Relaxed structures from a DFT study of Cl on C's site next to interstitial H in SiC (P63mc)

They can include metastable forms and reference structures, such as a clean host or a free molecule. Learned potentials proposed many of the starting structures, and made any amorphous part.

A periodic cell (C199ClHSi200), relaxed in r2SCAN:
401
Lattice="15.3894 0 0 -7.6947 13.3276 0 0 0 20.1543" pbc="T T T"
Si 6.155 0.001 0.001
Si 9.233 0.002 -0.001
Si 12.312 0.001 0.001
Si 4.619 2.664 0.005
Si 7.695 2.665 0
Si 10.771 2.665 0
Si 13.847 2.664 0.005
Si -0.002 5.329 0.005
Si 3.079 5.329 0.005
Si 6.161 5.33 0.006
Si 9.233 5.33 0.003
Si 12.305 5.33 0.006
Si -1.542 8.002 0.007
Si 1.538 8 0.002
Si 4.619 8.002 0.007
Si 7.696 7.997 0.004
Si 10.77 7.997 0.004
Si -3.08 10.663 0.005
Si -0.002 10.666 0
Si 3.079 10.666 0
Si 6.157 10.663 0.005
Si 9.233 10.659 0.008
Si -7.689 13.326 -0.002
Si -4.623 13.326 -0.002
C 6.157 -0.001 1.889
C 9.233 0 1.888
C 12.31 -0.001 1.889
C 1.538 2.664 1.884
C 4.618 2.666 1.891
C 7.695 2.666 1.888
C 10.771 2.666 1.888
C 13.849 2.666 1.891
C -0.001 5.333 1.889
C 3.078 5.333 1.889
C 6.157 5.331 1.891
C 9.233 5.331 1.89
C 12.31 5.331 1.891
C -4.617 7.997 1.891
C -1.54 7.999 1.892
C 1.538 7.998 1.888
C 4.616 7.999 1.892
C 7.694 7.997 1.891
C -3.077 10.662 1.892
C -0.001 10.663 1.888
C 3.078 10.663 1.888
C 6.154 10.662 1.892
C 9.233 10.66 1.895
C -4.616 13.326 1.89
C 7.693 13.326 1.89
Si 0 1.775 2.516
Si 3.077 1.775 2.516
Si 6.157 1.776 2.518
Si 9.233 1.777 2.518
Si 12.31 1.776 2.518
Si -1.54 4.442 2.519
Si 1.538 4.44 2.516
Si 4.617 4.442 2.519
Si 7.695 4.441 2.52
Si 10.771 4.441 2.52
Si -3.079 7.109 2.521
Si -0.001 7.109 2.519
Si 3.078 7.109 2.519
Si 6.156 7.109 2.521
Si 9.233 7.108 2.521
Si -4.617 9.774 2.522
Si -1.539 9.776 2.521
Si 1.538 9.777 2.517
Si 4.616 9.776 2.521
Si 7.694 9.774 2.522
Si -6.156 12.439 2.519
Si -3.078 12.44 2.519
Si 0 12.44 2.519
Si 3.077 12.44 2.519
Si 6.155 12.44 2.519
C -0.001 1.777 4.41
C 3.078 1.777 4.41
C 6.159 1.776 4.41
C 9.233 1.777 4.413
C 12.308 1.776 4.41
C -1.54 4.443 4.411
C 1.538 4.443 4.41
C 4.617 4.443 4.411
C 7.695 4.442 4.413
C 10.771 4.442 4.413
C -3.078 7.109 4.414
C 0 7.11 4.411
C 3.077 7.11 4.411
C 6.155 7.109 4.414
C 9.233 7.108 4.415
C -4.616 9.774 4.416
C -1.538 9.776 4.414
C 1.538 9.778 4.409
C 4.615 9.776 4.414
C 7.693 9.774 4.416
C -6.156 12.439 4.414
C -3.077 12.439 4.414
C 0 12.44 4.414
C 3.077 12.44 4.414
C 6.154 12.439 4.414
Si -0.002 0 5.034
Si 3.078 0 5.034
Si 6.156 0 5.036
Si 9.233 0.001 5.037
Si 12.31 0 5.036
Si 1.538 2.664 5.031
Si 4.62 2.663 5.029
Si 7.695 2.665 5.036
Si 10.771 2.665 5.036
Si 13.847 2.663 5.029
Si -3.079 5.331 5.034
Si -0.001 5.332 5.032
Si 3.078 5.332 5.032
Si 6.156 5.331 5.034
Si 9.233 5.331 5.037
Si -4.617 7.997 5.037
Si -1.539 7.999 5.035
Si 1.538 8.002 5.03
Si 4.616 7.999 5.035
Si 7.694 7.997 5.037
Si -6.156 10.663 5.037
Si -3.078 10.664 5.037
Si 0 10.664 5.036
Si 3.077 10.664 5.036
Si 6.154 10.663 5.037
C 3.08 -0.001 6.921
C 6.157 0 6.925
C 9.233 0.001 6.926
C 12.309 0 6.925
C 15.387 -0.001 6.921
C 1.538 2.664 6.918
C 4.623 2.662 6.911
C 7.696 2.665 6.924
C 10.77 2.665 6.924
C 13.843 2.662 6.911
C -0.002 5.334 6.918
C 3.079 5.333 6.918
C 6.158 5.331 6.921
C 9.233 5.331 6.925
C 12.309 5.331 6.921
C -4.617 7.997 6.925
C -1.54 8 6.922
C 1.538 8.006 6.912
C 4.617 8 6.922
C 7.694 7.997 6.925
C -6.156 10.663 6.925
C -3.078 10.663 6.926
C 0 10.665 6.926
C 3.077 10.665 6.926
C 6.154 10.663 6.926
Si 1.538 0.884 7.548
Si -0.01 3.549 7.537
Si 3.087 3.549 7.537
Si -1.544 6.223 7.547
Si 1.538 6.232 7.537
Si 4.621 6.223 7.547
Si 4.617 0.888 7.552
Si 7.694 0.889 7.557
Si 10.772 0.889 7.557
Si 13.849 0.888 7.552
Si 6.157 3.554 7.55
Si 9.233 3.554 7.555
Si 12.309 3.554 7.55
Si 7.695 6.22 7.554
Si 10.772 6.22 7.554
Si -3.079 8.887 7.554
Si -0.001 8.888 7.552
Si 3.077 8.888 7.552
Si 6.156 8.887 7.554
Si 9.233 8.885 7.553
Si -4.617 11.551 7.554
Si -1.539 11.552 7.556
Si 1.538 11.553 7.557
Si 4.616 11.552 7.556
Si 7.694 11.551 7.554
C 1.538 0.875 9.436
C 4.619 0.885 9.449
C 13.847 0.885 9.449
C -0.031 3.537 9.415
C 3.108 3.537 9.415
C 6.163 3.556 9.447
C 12.303 3.556 9.447
C -1.552 6.228 9.437
C 4.629 6.228 9.437
C 7.697 6.221 9.449
C 10.77 6.221 9.449
C 1.538 6.259 9.416
C 9.233 8.884 9.447
C -4.617 11.549 9.449
C 7.694 11.549 9.449
C 7.694 0.889 9.453
C 10.772 0.889 9.453
C 9.233 3.555 9.451
C -3.081 8.888 9.45
C -0.004 8.892 9.451
C 3.08 8.892 9.451
C 6.157 8.888 9.45
C -1.54 11.552 9.453
C 1.538 11.553 9.453
C 4.617 11.552 9.453
Si 1.538 2.657 10.041
Si -0.006 5.335 10.037
Si 3.083 5.335 10.037
Si 6.155 0 10.077
Si 9.233 0.002 10.076
Si 12.312 0 10.077
Si 4.626 2.663 10.061
Si 7.696 2.667 10.073
Si 10.77 2.667 10.073
Si 13.84 2.663 10.061
Si 6.158 5.334 10.067
Si 9.233 5.332 10.071
Si 12.308 5.334 10.067
Si -4.619 7.998 10.071
Si -1.543 8 10.068
Si 1.538 8.008 10.063
Si 4.62 8 10.068
Si 7.696 7.998 10.071
Si -3.08 10.665 10.074
Si -0.002 10.667 10.075
Si 3.079 10.667 10.075
Si 6.157 10.665 10.074
Si 9.233 10.66 10.069
Si -7.695 13.325 10.072
Si -4.618 13.325 10.072
H 1.539 4.448 10.571
C 6.153 0.001 11.967
C 9.233 0.002 11.966
C 12.313 0.001 11.968
C 1.538 2.6 11.96
C -1.541 2.671 11.959
C 4.618 2.671 11.959
C 7.695 2.667 11.965
C 10.771 2.667 11.965
C 6.164 5.334 11.963
C 9.233 5.333 11.962
C 12.302 5.334 11.963
C -0.059 5.368 11.959
C 3.136 5.368 11.959
C -1.546 8.007 11.963
C 1.538 7.998 11.969
C 4.623 8.007 11.963
C 7.696 7.998 11.962
C 10.77 7.998 11.962
C -3.081 10.664 11.963
C -0.001 10.665 11.966
C 3.078 10.665 11.966
C 6.158 10.664 11.963
C 9.233 10.656 11.954
C -4.615 13.322 11.962
C 7.692 13.322 11.962
Si 1.538 4.443 12.051
Si -0.01 1.766 12.596
Si 3.087 1.766 12.596
Si 6.155 1.778 12.596
Si 9.233 1.778 12.595
Si 12.311 1.778 12.596
Si -1.556 4.446 12.585
Si 4.633 4.446 12.585
Si 7.7 4.443 12.591
Si 10.767 4.443 12.591
Si -3.084 7.113 12.591
Si -0.013 7.125 12.586
Si 3.09 7.125 12.586
Si 6.161 7.113 12.591
Si 9.233 7.11 12.593
Si -4.619 9.775 12.594
Si -1.545 9.783 12.592
Si 1.538 9.781 12.595
Si 4.622 9.783 12.592
Si 7.696 9.775 12.594
Si -6.156 12.428 12.592
Si -3.082 12.438 12.606
Si -0.002 12.444 12.597
Si 3.079 12.444 12.597
Si 6.159 12.438 12.606
C -0.058 1.763 14.472
C 3.135 1.763 14.472
C 6.159 1.78 14.493
C 9.233 1.778 14.492
C 12.308 1.78 14.493
C -1.566 4.444 14.496
Cl 1.538 4.442 14.501
C 4.643 4.444 14.496
C 7.703 4.441 14.49
C 10.763 4.441 14.49
C -3.084 7.112 14.493
C -0.013 7.146 14.495
C 3.09 7.146 14.495
C 6.161 7.112 14.493
C 9.233 7.107 14.491
C -4.615 9.768 14.491
C -1.543 9.788 14.49
C 1.538 9.78 14.493
C 4.62 9.787 14.49
C 7.692 9.768 14.491
C -6.156 12.398 14.474
C -3.082 12.431 14.499
C -0.001 12.444 14.492
C 3.078 12.444 14.492
C 6.159 12.431 14.499
Si 9.233 0.003 15.116
Si 4.623 2.654 15.128
Si 7.696 2.661 15.117
Si 10.77 2.661 15.117
Si 13.843 2.654 15.128
Si 6.193 5.341 15.124
Si 9.233 5.333 15.117
Si 12.273 5.34 15.124
Si -1.57 8.035 15.123
Si 1.538 8.021 15.132
Si 4.647 8.035 15.123
Si 7.7 8.002 15.118
Si 10.766 8.002 15.118
Si -3.084 10.67 15.118
Si -0.004 10.673 15.116
Si 3.08 10.673 15.116
Si 6.161 10.67 15.118
Si 9.233 10.65 15.114
Si -1.548 13.325 15.116
Si 4.625 13.325 15.116
Si -0.274 5.498 15.23
Si 3.351 5.498 15.23
Si -7.66 13.316 15.151
Si -4.652 13.316 15.151
Si 1.538 1.99 15.371
C 6.161 0.002 17.006
C 9.233 0.002 17.004
C 12.306 0.002 17.006
C -1.538 2.665 17.011
C 4.615 2.665 17.011
C 7.695 2.667 17.005
C 10.771 2.667 17.005
C -0.018 5.347 17.031
C 3.095 5.347 17.031
C 6.165 5.333 17.012
C 9.233 5.331 17.006
C 12.302 5.333 17.012
C -1.546 8.004 17.011
C 1.538 8.003 17.011
C 4.623 8.004 17.011
C 7.696 7.996 17.008
C 10.77 7.996 17.008
C -3.076 10.655 17.008
C -0.001 10.665 17.005
C 3.078 10.665 17.005
C 6.153 10.655 17.007
C 9.233 10.66 17.009
C -4.582 13.296 17.037
C 7.659 13.296 17.037
C 1.538 2.697 17.073
Si 1.538 0.853 17.589
Si 4.621 0.875 17.647
Si 7.695 0.888 17.634
Si 10.771 0.888 17.634
Si 13.845 0.875 17.647
Si 6.159 3.552 17.64
Si 9.233 3.554 17.637
Si 12.308 3.552 17.64
Si 1.538 6.234 17.646
Si 7.702 6.223 17.643
Si 10.765 6.223 17.643
Si -3.085 8.89 17.641
Si -0.005 8.896 17.641
Si 3.082 8.896 17.641
Si 6.162 8.89 17.641
Si 9.233 8.888 17.638
Si -4.609 11.541 17.65
Si 7.685 11.541 17.65
Si -1.545 11.554 17.636
Si 1.538 11.554 17.635
Si 4.622 11.554 17.636
Si -0.003 3.551 17.651
Si 3.08 3.551 17.651
Si -1.571 6.239 17.663
Si 4.648 6.239 17.663
C 1.538 0.875 19.525
C 4.618 0.89 19.539
C 7.695 0.889 19.53
C 10.772 0.889 19.53
C 13.848 0.89 19.539
C -0.005 3.557 19.537
C 3.082 3.557 19.537
C 6.157 3.555 19.533
C 9.233 3.555 19.531
C 12.309 3.555 19.533
C -1.544 6.224 19.543
C 1.538 6.219 19.531
C 4.621 6.224 19.543
C 7.696 6.22 19.535
C 10.77 6.22 19.535
C -3.08 8.885 19.535
C -0.002 8.886 19.533
C 3.078 8.886 19.533
C 6.156 8.885 19.535
C 9.233 8.882 19.534
C -4.618 11.542 19.542
C 7.695 11.542 19.542
C -1.541 11.551 19.532
C 1.538 11.551 19.53
C 4.618 11.551 19.531
Si 1.538 2.651 20.145
